Relaxed structures from a DFT study of gaseous GeF2Br2; name: dibromodifluorogermane

They can include metastable forms and fragments. An ion may have rearranged or come apart. Learned potentials proposed many of the starting structures.

The neutral form of GeF2Br2 (2 Br, 2 F and 1 Ge atoms, singlet), relaxed in ωB97X-D3(BJ):
5
pbc="F F F"
Ge -0.066 -0.02 -0.029
F -0.359 -1.219 -1.215
F -1.601 0.645 0.333
Br 0.784 -0.988 1.806
Br 1.242 1.581 -0.895

The cation of GeF2Br2 (2 Br, 2 F and 1 Ge atoms, charge +1, doublet), relaxed in ωB97X-D3(BJ):
5
pbc="F F F"
Ge -0.292 -0.118 -0.077
F -0.538 -1.317 -1.224
F -1.721 0.407 0.627
Br 1.415 -0.524 1.392
Br 1.136 1.551 -0.718

The anion of GeF2Br2 (2 Br, 2 F and 1 Ge atoms, charge -1, doublet), relaxed in ωB97X-D3(BJ):
5
pbc="F F F"
Ge 0.19 0.078 0.084
F -0.1 -1.213 -1.085
F -1.481 0.563 0.387
Br 0.555 -1.332 2.13
Br 0.835 1.904 -1.516
